Relaxed surfaces of SrSnSe2 (P21/c)

Miller indices refer to the conventional cell with roughly a = 6.1 Å, b = 12.3 Å, c = 6.2 Å, beta = 95.0°. A slab's termination, or an adsorbate's site, needn't be the most stable one. Unless it was free, the lattice is the bulk crystal's, which may come from another functional.

A (010) slab (8 Se, 4 Sn and 4 Sr atoms), relaxed in r2SCAN+rVV10:
16
Lattice="6.2076 0 0 0.5187 6.1539 0 0 0 24.6488" pbc="T T F"
Se 5.227 5.841 7.684
Se 2.222 3.012 7.849
Sr 2.131 6.094 7.756
Sn 5.072 3.117 7.855
Sn 1.947 3.048 10.617
Se 5.348 2.993 10.596
Se 2.121 5.824 10.785
Sr 5.221 6.085 10.758
Sr 1.505 0.069 13.891
Se 4.605 0.33 13.864
Sn 4.779 3.106 14.032
Se 1.378 3.161 14.053
Sn 1.654 3.036 16.794
Se 4.504 3.141 16.799
Sr 4.596 0.06 16.893
Se 1.499 0.313 16.964

A (100) slab (16 Se, 8 Sn and 8 Sr atoms), relaxed in r2SCAN+rVV10:
32
Lattice="6.2076 0 0 0 12.2769 0 0 0 28.1797" pbc="T T F"
Se 1.133 7.902 7.88
Se 4.236 10.513 7.88
Sn 4.596 7.878 7.967
Sn 1.492 10.537 7.967
Se 4.431 7.651 10.794
Se 1.327 10.765 10.794
Sr 1.318 7.686 10.891
Sr 4.422 10.729 10.891
Sr 1.359 1.512 11.146
Sr 4.463 4.626 11.146
Se 4.457 1.57 11.178
Se 1.354 4.569 11.178
Sn 4.433 1.648 14
Sn 1.329 4.49 14
Se 0.977 7.826 14.045
Se 4.081 10.589 14.045
Se 1.608 1.688 14.135
Se 4.712 4.451 14.135
Sn 4.36 7.787 14.18
Sn 1.256 10.629 14.18
Sr 1.226 7.651 17.034
Se 4.335 7.708 17.001
Se 1.231 10.707 17.001
Sr 4.33 10.765 17.034
Sr 1.267 1.548 17.288
Sr 4.371 4.591 17.288
Se 4.362 1.512 17.386
Se 1.258 4.626 17.386
Sn 4.197 1.74 20.212
Sn 1.093 4.398 20.212
Se 1.453 1.764 20.3
Se 4.556 4.375 20.3

A (011) slab (16 Se, 8 Sn and 8 Sr atoms), relaxed in r2SCAN+rVV10:
32
Lattice="6.1757 0 0 -0.5214 13.7472 0 0 0 27.6502" pbc="T T F"
Se 0.036 8.78 7.647
Sn 2.685 8.759 7.861
Sr -0.159 6.122 9.011
Se 2.911 6.243 9.131
Sr -0.215 10.137 10.276
Se 2.853 10.135 10.277
Se 5.814 3.399 10.414
Sn 3.047 3.368 10.611
Sn 2.841 7.579 11.578
Se -0.013 7.52 11.741
Se 2.989 0.76 11.913
Sr 6.075 0.81 11.88
Se 2.907 4.631 13.021
Se 5.614 11.692 13.005
Sr 5.989 4.801 13.159
Sn 2.717 11.689 13.227
Sn 2.937 2.058 14.423
Sr -0.335 8.947 14.491
Se 0.041 2.055 14.645
Se 2.748 9.116 14.629
Se 2.666 12.988 15.737
Sr -0.42 12.937 15.77
Se 5.667 6.227 15.909
Sn 2.814 6.168 16.072
Sn 2.608 10.379 17.039
Se -0.16 10.348 17.236
Se 2.802 3.612 17.373
Sr 5.869 3.61 17.375
Se 2.743 7.504 18.52
Sr 5.814 7.625 18.639
Sn 2.969 4.988 19.79
Se 5.618 4.967 20.003
